Relaxed surfaces of Hf3SiO8 (I-42m)

Miller indices refer to the conventional cell with roughly a = 4.9 Å, c = 10.2 Å. A slab's termination, or an adsorbate's site, needn't be the most stable one. Unless it was free, the lattice is the bulk crystal's, which may come from another functional.

A (001) slab (6 Hf, 16 O and 2 Si atoms), relaxed in r2SCAN+rVV10 with the first 8 atoms held:
24
Lattice="4.9246 0 0 0 4.9246 0 0 0 24.576" pbc="T T F"
Hf 2.462 0 10.967
Hf 0 2.462 10.967
O 3.988 0.937 11.89
O 0.937 3.988 11.89
O 1.464 1.464 12.686
O 3.461 3.461 12.686
Hf 0 0 13.56
Si 2.462 2.462 13.56
O 1.079 1.079 7.564
O 3.846 3.846 7.564
Si 0 0 8.231
Hf 2.462 2.462 8.424
O 3.904 1.02 9.125
O 1.02 3.904 9.125
O 1.543 1.543 10.093
O 3.382 3.382 10.093
O 3.469 1.456 14.407
O 1.456 3.469 14.407
O 0.955 0.955 15.266
O 3.969 3.969 15.266
Hf 2.462 0 16.145
Hf 0 2.462 16.145
O 3.585 1.34 17.099
O 1.34 3.585 17.099

A (100) slab (15 Hf, 40 O and 5 Si atoms), relaxed in r2SCAN+rVV10:
60
Lattice="4.9246 0 0 0 10.3721 0 0 0 26.8459" pbc="T T F"
O 1.222 9.445 7.375
O 3.639 1.367 7.513
O 4.055 4.332 7.623
O 0.912 6.502 7.615
Hf 2.776 2.929 8.356
Si 0.145 5.323 8.436
Hf 2.048 8.015 8.41
Hf 4.872 0.144 8.456
O 3.962 8.596 9.039
O 1.376 4.435 9.135
O 1.05 1.741 9.176
O 4.135 5.95 9.671
O 1.428 9.447 9.944
O 3.629 0.707 10.123
O 3.564 3.386 10.066
O 1.623 6.95 10.093
Hf 4.835 7.705 10.844
Hf 2.518 5.16 10.92
Si 2.472 10.26 10.95
Hf 0.075 2.311 10.955
O 1.526 3.432 11.749
O 1.416 0.773 11.853
O 3.439 6.751 11.936
O 3.422 9.332 11.932
O 0.99 5.957 12.351
O 0.908 8.597 12.433
O 3.948 1.558 12.535
O 3.862 4.225 12.489
Hf 2.46 2.651 13.399
Si 4.923 5.132 13.399
Hf 2.46 7.696 13.399
Hf 4.923 10.228 13.399
O 0.973 1.558 14.262
O 1.059 4.225 14.308
O 3.931 5.957 14.446
O 4.013 8.597 14.364
O 3.505 0.773 14.945
O 1.482 6.751 14.861
O 1.499 9.332 14.865
O 3.395 3.432 15.048
Hf 4.846 2.311 15.842
Si 2.449 10.26 15.848
Hf 2.403 5.16 15.877
Hf 0.086 7.705 15.954
O 1.292 0.707 16.674
O 1.357 3.386 16.731
O 3.298 6.95 16.704
O 3.493 9.447 16.853
O 0.786 5.95 17.126
O 3.871 1.741 17.621
O 3.545 4.435 17.662
O 0.959 8.596 17.758
Hf 0.049 0.144 18.341
Hf 2.144 2.929 18.441
Si 4.776 5.323 18.361
Hf 2.873 8.015 18.387
O 0.865 4.332 19.174
O 4.009 6.502 19.182
O 1.282 1.367 19.284
O 3.699 9.445 19.422

A (103) slab (12 Hf, 32 O and 4 Si atoms), relaxed in r2SCAN+rVV10 with the first 18 atoms held:
48
Lattice="4.9246 0 0 -2.4623 9.0256 0 0 0 25.97" pbc="T T F"
O 3.399 5.188 10.962
O -0.937 8.264 11.058
Hf 0 6.485 11.179
O 3.926 2.665 11.76
Hf 2.462 0.965 11.886
O 1.464 8.29 12.012
Hf 2.462 4.47 12.594
O 1.526 2.691 12.715
O 0.937 5.767 12.811
O -1.464 6.656 13.159
Si 2.462 7.975 13.301
O 0.998 0.269 13.443
O 3.399 1.158 13.792
O -0.937 4.233 13.887
Hf 0 2.455 14.009
O 1.464 7.66 14.59
Hf 0 5.96 14.716
O 1.464 4.259 14.842
O 1.383 5.795 7.505
O 1.819 3.238 7.934
O 0.846 8.491 7.909
O 0.832 0.412 8.108
Si 0.546 6.943 8.218
Hf 2.413 1.472 8.446
O -0.932 6.523 8.791
Hf 2.479 4.808 8.948
O 3.939 3.236 9.17
O 1.432 6.829 9.735
Hf 2.503 8.646 9.67
O 3.448 0.83 10.069
O 1.064 1.719 10.299
Si -0.016 3 10.447
O 1.014 4.321 10.533
Hf 2.501 0.35 15.407
O 0.927 1.639 15.598
O -0.982 7.61 15.644
O 3.413 2.509 15.93
Si 2.42 3.818 16.12
O -1.34 5.008 16.302
O 1.011 6.201 16.799
O 3.703 0.126 16.955
Hf 2.62 7.563 17.172
O 1.387 3.571 17.349
Hf -0.011 1.811 17.446
O 1.035 0.23 17.943
Hf -0.206 5.048 18
O -0.76 3.256 18.616
O -1.473 6.427 18.579

A (112) slab (12 Hf, 32 O and 4 Si atoms), relaxed in r2SCAN+rVV10 with the first 20 atoms held:
48
Lattice="6.2467 0 0 0 6.9645 0 0 0 25.8356" pbc="T T F"
O 4.489 0 11.153
Hf 2.364 0 11.322
Hf 5.488 1.741 11.322
Si 2.364 3.482 11.322
Hf 5.488 5.223 11.322
O 3.09 2.07 11.809
O 3.09 4.894 11.809
O 0.852 3.482 12.007
O 0.484 0 12.554
O 5.283 2.158 13.282
O 5.283 4.807 13.282
O 3.012 0 13.353
O 2.548 3.482 14.044
Si 0.423 0 14.213
Hf 3.546 1.741 14.213
Hf 0.423 3.482 14.213
Hf 3.546 5.223 14.213
O 1.149 1.412 14.7
O 1.149 5.553 14.7
O 5.157 0 14.898
O 2.976 2.133 7.54
O 2.976 4.831 7.54
O 0.741 0 7.59
O 0.12 3.482 7.907
Hf 1.246 1.742 8.359
Hf 4.157 3.482 8.391
Hf 1.246 5.223 8.359
O 5.057 1.416 9.034
O 5.057 5.549 9.034
Si 4.371 0 9.157
O 2.787 0 9.255
O 2.367 3.482 9.682
O 0.976 1.331 10.394
O 0.976 5.633 10.394
O 4.956 3.482 10.462
O 4.776 3.482 15.464
O 3.312 1.324 16.122
O 3.312 5.641 16.122
O 1.083 3.482 16.267
O 0.58 0 17.115
Hf 4.644 0 17.122
Hf 1.663 1.713 17.105
Hf 1.663 5.251 17.105
Si 4.682 3.482 17.162
O 5.439 2.061 17.605
O 5.439 4.904 17.605
O 3.1 3.482 17.754
O 2.917 0 18.202
